Relaxed structures from a DFT study of the gas-phase ligand exchange Rh(CH2CHCH2)(CO)2 + SiH2Cl2 → RhCl(CO)2 + SiH2ClCH2CHCH2

They can include metastable forms and fragments. Learned potentials proposed many of the starting structures.

The products' complex (5 C, 2 Cl, 7 H, 2 O, 1 Rh and 1 Si atoms, singlet), relaxed in ωB97X-D3(BJ):
18
pbc="F F F"
Rh -1.311 0.242 0.546
C 0.219 -0.694 1.937
H 0.502 0.156 2.563
H -0.326 -1.514 2.413
C 0.748 -0.854 0.682
H 0.585 -1.811 0.171
C 1.737 0.053 0.011
H 2.687 -0.498 -0.106
H 1.926 0.952 0.618
C -2.703 1.257 -0.274
O -3.503 1.896 -0.758
C -1.996 -1.376 -0.07
O -2.404 -2.372 -0.447
Cl 0.501 -1.047 -2.715
Si 1.229 0.605 -1.709
H 0.188 1.646 -1.735
H 2.434 1.065 -2.44
Cl -0.512 2.294 1.313

An intermediate (5 C, 2 Cl, 7 H, 2 O, 1 Rh and 1 Si atoms, singlet), relaxed in ωB97X-D3(BJ):
18
pbc="F F F"
Rh -0.458 0.092 0.115
C 0.263 -1.334 1.99
H 0.568 -0.459 2.569
H -0.378 -2.07 2.482
C 0.858 -1.639 0.785
H 0.609 -2.603 0.323
C 1.518 -0.644 -0.041
H 1.901 -0.984 -1.008
H 2.143 0.106 0.452
C -1.05 -0.986 -1.312
O -1.409 -1.646 -2.162
C -2.243 0.736 0.635
O -3.244 1.181 0.917
Cl -0.284 1.328 -3.341
Si 0.08 1.834 -1.337
H -0.777 3.018 -1.126
H 1.519 2.157 -1.329
Cl 0.385 1.913 1.388
